Relaxed structures: Cmcm NiB(010) on F-43m BN(100)

8 cells of NiB(010) on 10 of BN(100), with [101] along [02-1]; the film is strained by −1.8% and −3.5% in the plane and +2.5% along its normal. The learned potential PET-MAD placed the film on the substrate, for up to three pairs of terminations. DFT then relaxed up to 6 Å on each side of the interface, with the rest of the substrate held and the rest of the film rigid, and the same atoms of each slab alone.

The interface (128 B, 80 N and 48 Ni atoms), relaxed in r2SCAN+rVV10:
256
Lattice="-2.5531 7.6592 0 -7.6592 -2.5531 0 0 0 38.4" pbc="T T F"
B -5.109 0.002 6.815
B -0.003 0.002 6.815
B -7.662 2.555 6.815
B -2.556 2.555 6.815
B -5.109 5.108 6.815
N -7.661 -1.284 7.199
N -5.107 -1.267 7.196
N -7.66 1.286 7.196
N -5.107 1.27 7.199
N -2.554 1.286 7.196
N -7.661 3.823 7.199
N -5.107 3.839 7.196
N -2.554 3.823 7.199
N -5.107 6.376 7.199
N -2.554 6.392 7.196
B -6.383 -1.276 8.103
B -3.828 -1.276 8.103
B -6.382 1.277 8.103
B -3.83 1.277 8.103
B -1.276 1.277 8.103
B -8.935 3.831 8.103
B -6.383 3.83 8.103
B -3.828 3.83 8.103
B -1.277 3.83 8.103
B -3.83 6.383 8.103
N -6.395 0 9.01
N -3.817 0 9.011
N -1.289 0 9.01
N -8.948 2.553 9.01
N -6.37 2.553 9.011
N -3.842 2.553 9.01
N -1.264 2.553 9.011
N -8.923 5.106 9.011
N -6.395 5.106 9.01
N -3.817 5.106 9.011
B -7.658 0.001 9.918
B -5.106 0 9.917
B -2.552 0.001 9.918
B 0 0 9.917
B -7.659 2.553 9.917
B -5.105 2.554 9.918
B -2.553 2.553 9.917
B -7.658 5.107 9.918
B -5.106 5.106 9.917
B -2.552 5.107 9.918
N -7.659 -1.276 10.807
N -5.106 -1.276 10.807
N -7.659 1.276 10.807
N -5.106 1.277 10.807
N -2.553 1.276 10.807
N -7.659 3.83 10.807
N -5.106 3.83 10.807
N -2.553 3.83 10.807
N -5.106 6.383 10.807
N -2.553 6.383 10.807
B -6.383 -1.276 11.71
B -3.83 -1.276 11.71
B -6.383 1.276 11.71
B -3.83 1.276 11.71
B -1.276 1.277 11.71
B -8.936 3.83 11.71
B -6.383 3.83 11.71
B -3.83 3.83 11.71
B -1.276 3.83 11.71
B -3.83 6.383 11.71
N -6.383 0 12.612
N -3.83 0 12.612
N -1.276 0 12.612
N -8.936 2.553 12.612
N -6.383 2.553 12.612
N -3.83 2.553 12.612
N -1.276 2.553 12.612
N -8.936 5.106 12.612
N -6.383 5.106 12.612
N -3.83 5.106 12.612
B -7.659 0 13.515
B -5.106 0 13.515
B -2.553 0 13.515
B 0 0 13.515
B -7.659 2.553 13.515
B -5.106 2.553 13.515
B -2.553 2.553 13.515
B -7.659 5.106 13.515
B -5.106 5.106 13.515
B -2.553 5.106 13.515
N -7.659 -1.276 14.418
N -5.106 -1.276 14.418
N -7.659 1.276 14.418
N -5.106 1.277 14.418
N -2.553 1.276 14.418
N -7.659 3.83 14.418
N -5.106 3.83 14.418
N -2.553 3.83 14.418
N -5.106 6.383 14.418
N -2.553 6.383 14.418
B -6.383 -1.276 15.32
B -3.83 -1.276 15.32
B -6.383 1.276 15.32
B -3.83 1.276 15.32
B -1.276 1.277 15.32
B -8.936 3.83 15.32
B -6.383 3.83 15.32
B -3.83 3.83 15.32
B -1.276 3.83 15.32
B -3.83 6.383 15.32
N -6.383 0 16.223
N -3.83 0 16.223
N -1.276 0 16.223
N -8.936 2.553 16.223
N -6.383 2.553 16.223
N -3.83 2.553 16.223
N -1.276 2.553 16.223
N -8.936 5.106 16.223
N -6.383 5.106 16.223
N -3.83 5.106 16.223
B -7.668 0.002 17.13
B -5.103 -0.003 17.109
B -2.548 0.001 17.121
B -5.107 2.549 17.117
B -7.664 2.553 17.128
B -2.543 2.556 17.133
B -7.661 5.101 17.125
B -5.107 5.109 17.12
B -2.551 5.11 17.131
B -2.557 7.655 17.122
N -7.667 -1.289 18.013
N -5.099 -1.266 18
N -7.671 1.294 18.038
N -5.101 1.267 18.003
N -2.538 1.285 18.032
N -7.662 3.806 18.034
N -5.107 3.832 18.017
N -2.548 3.834 18.045
N -5.106 6.38 18.021
N -2.561 6.387 18.028
B -6.379 -1.278 18.907
B -3.84 -1.253 18.909
B -6.373 1.263 18.924
B -3.833 1.268 18.907
B -6.391 3.797 18.924
B -3.834 3.835 18.919
B -3.83 6.374 18.936
B -8.929 1.313 18.992
B -1.25 1.272 18.951
B -8.966 3.826 18.969
N -6.442 -0.009 19.754
N -3.79 0.014 19.779
N -6.306 2.525 19.814
N -3.845 2.562 19.816
N -8.883 5.123 19.753
N -6.444 5.101 19.797
N -3.824 5.095 19.821
N -1.299 -0.033 19.856
N -9.021 2.59 19.933
N -1.238 2.559 19.874
B -7.613 -0.032 20.494
B -2.567 0.078 20.452
B -5.09 2.516 20.486
B -7.712 5.144 20.485
B -2.62 5.024 20.677
Ni -5.181 5.153 21.17
Ni -2.592 2.483 21.3
Ni -8.373 3.153 22.026
Ni -3.43 7.048 22.004
Ni -3.473 0.467 22.198
Ni -6.009 1.982 22.186
Ni -7.183 -0.661 22.291
Ni -7.328 5.634 22.329
B -2.777 4.879 22.401
B -1.474 1.319 22.616
B -4.127 2.509 22.614
B -7.88 1.206 22.718
B -6.553 3.846 22.718
B -9.201 4.995 22.74
B -5.326 -0.04 22.81
B -5.399 6.303 22.755
B -2.761 1.938 23.51
B -4.042 5.609 23.462
B -1.514 4.404 23.587
B -0.286 0.563 23.673
B -5.318 3.153 23.725
B -4.054 -0.686 23.821
B -6.598 0.624 23.789
B -7.941 4.327 23.769
Ni -3.415 3.794 24.153
Ni -2.208 6.29 24.249
Ni -2.126 -0.06 24.302
Ni -4.662 1.233 24.34
Ni -7.25 2.492 24.347
Ni -0.896 2.521 24.304
Ni -5.958 5.025 24.328
Ni -6 -1.349 24.366
Ni -6.619 0.585 25.85
Ni -0.255 0.577 25.827
Ni -2.779 1.894 25.812
Ni -5.303 3.147 25.827
Ni -7.911 4.385 25.833
Ni -1.551 4.411 25.796
Ni -4.059 5.659 25.817
Ni -4.052 -0.707 25.854
B -5.985 -1.347 26.427
B -2.147 -0.055 26.398
B -4.685 1.229 26.416
B -7.256 2.494 26.414
B -0.876 2.502 26.41
B -3.417 3.777 26.404
B -5.977 5.042 26.425
B -2.164 6.308 26.393
B -7.255 -0.7 27.448
B -3.425 0.577 27.448
B -5.978 1.854 27.448
B -8.532 3.13 27.448
B -2.149 3.13 27.448
B -4.702 4.407 27.448
B -7.255 5.683 27.448
B -3.426 6.96 27.448
Ni -5.337 -0.057 28.021
Ni -7.89 1.219 28.021
Ni -1.508 1.219 28.021
Ni -4.061 2.496 28.021
Ni -6.614 3.772 28.021
Ni -9.167 5.049 28.021
Ni -2.784 5.049 28.021
Ni -5.337 6.325 28.021
Ni -7.251 -0.696 29.536
Ni -3.422 0.581 29.536
Ni -5.975 1.857 29.536
Ni -8.528 3.134 29.536
Ni -2.145 3.134 29.536
Ni -4.698 4.41 29.536
Ni -7.251 5.687 29.536
Ni -3.422 6.963 29.536
B -5.34 -0.06 30.151
B -7.893 1.216 30.151
B -1.511 1.216 30.151
B -4.064 2.493 30.151
B -6.617 3.769 30.151
B -9.17 5.046 30.151
B -2.787 5.046 30.151
B -5.34 6.322 30.151
B -4.064 -0.699 31.215
B -6.617 0.577 31.215
B -0.234 0.577 31.215
B -2.787 1.854 31.215
B -5.34 3.13 31.215
B -7.893 4.407 31.215
B -1.511 4.407 31.215
B -4.064 5.684 31.215
Ni -5.98 -1.338 31.649
Ni -2.151 -0.062 31.649
Ni -4.704 1.215 31.649
Ni -7.257 2.492 31.649
Ni -0.874 2.492 31.649
Ni -3.427 3.768 31.649
Ni -5.98 5.045 31.649
Ni -2.151 6.321 31.649

The strained slab of Cmcm NiB(010) alone (48 B and 48 Ni atoms), relaxed in r2SCAN+rVV10:
96
Lattice="-2.5531 7.6592 0 -7.6592 -2.5531 0 0 0 23.04" pbc="T T F"
Ni -7.508 -0.618 6.793
Ni -3.679 0.659 6.793
Ni -6.232 1.935 6.793
Ni -8.785 3.212 6.793
Ni -2.402 3.212 6.793
Ni -4.955 4.488 6.793
Ni -7.508 5.765 6.793
Ni -3.679 7.041 6.793
B -5.593 0.02 7.208
B -8.146 1.297 7.208
B -1.764 1.297 7.208
B -4.317 2.573 7.208
B -6.87 3.85 7.208
B -9.423 5.127 7.208
B -3.04 5.127 7.208
B -5.593 6.403 7.208
B -4.317 -0.618 8.284
B -6.87 0.659 8.284
B -0.487 0.658 8.284
B -3.04 1.935 8.284
B -5.593 3.212 8.284
B -8.146 4.488 8.284
B -1.764 4.488 8.284
B -4.317 5.765 8.284
Ni -6.231 -1.257 8.913
Ni -2.402 0.02 8.913
Ni -4.955 1.297 8.913
Ni -7.508 2.573 8.913
Ni -1.125 2.573 8.913
Ni -3.679 3.85 8.913
Ni -6.231 5.126 8.913
Ni -2.402 6.403 8.913
Ni -4.317 -0.619 10.421
Ni -6.87 0.658 10.421
Ni -0.487 0.658 10.421
Ni -3.04 1.935 10.421
Ni -5.593 3.211 10.421
Ni -8.146 4.488 10.421
Ni -1.764 4.488 10.421
Ni -4.317 5.764 10.421
B -6.231 -1.256 11.002
B -2.401 0.021 11.002
B -4.954 1.297 11.002
B -7.507 2.574 11.002
B -1.125 2.574 11.002
B -3.678 3.85 11.002
B -6.231 5.127 11.002
B -2.401 6.403 11.002
B -7.508 -0.619 12.036
B -3.679 0.657 12.036
B -6.232 1.934 12.036
B -8.785 3.21 12.036
B -2.402 3.21 12.036
B -4.955 4.487 12.036
B -7.508 5.763 12.036
B -3.679 7.04 12.036
Ni -5.591 0.023 12.609
Ni -8.144 1.299 12.609
Ni -1.761 1.299 12.609
Ni -4.314 2.576 12.609
Ni -6.867 3.852 12.609
Ni -9.42 5.129 12.609
Ni -3.038 5.129 12.609
Ni -5.591 6.405 12.609
Ni -7.504 -0.616 14.124
Ni -3.675 0.661 14.124
Ni -6.228 1.937 14.124
Ni -8.781 3.214 14.124
Ni -2.398 3.214 14.124
Ni -4.951 4.49 14.124
Ni -7.504 5.767 14.124
Ni -3.675 7.043 14.124
B -5.594 0.02 14.739
B -8.147 1.296 14.739
B -1.764 1.296 14.739
B -4.317 2.573 14.739
B -6.87 3.849 14.739
B -9.423 5.126 14.739
B -3.041 5.126 14.739
B -5.594 6.402 14.739
B -4.317 -0.619 15.803
B -6.87 0.657 15.803
B -0.487 0.657 15.803
B -3.041 1.934 15.803
B -5.593 3.211 15.803
B -8.147 4.487 15.803
B -1.764 4.487 15.803
B -4.317 5.764 15.803
Ni -6.234 -1.258 16.237
Ni -2.404 0.019 16.237
Ni -4.957 1.295 16.237
Ni -7.51 2.572 16.237
Ni -1.127 2.572 16.237
Ni -3.68 3.848 16.237
Ni -6.234 5.125 16.237
Ni -2.404 6.401 16.237
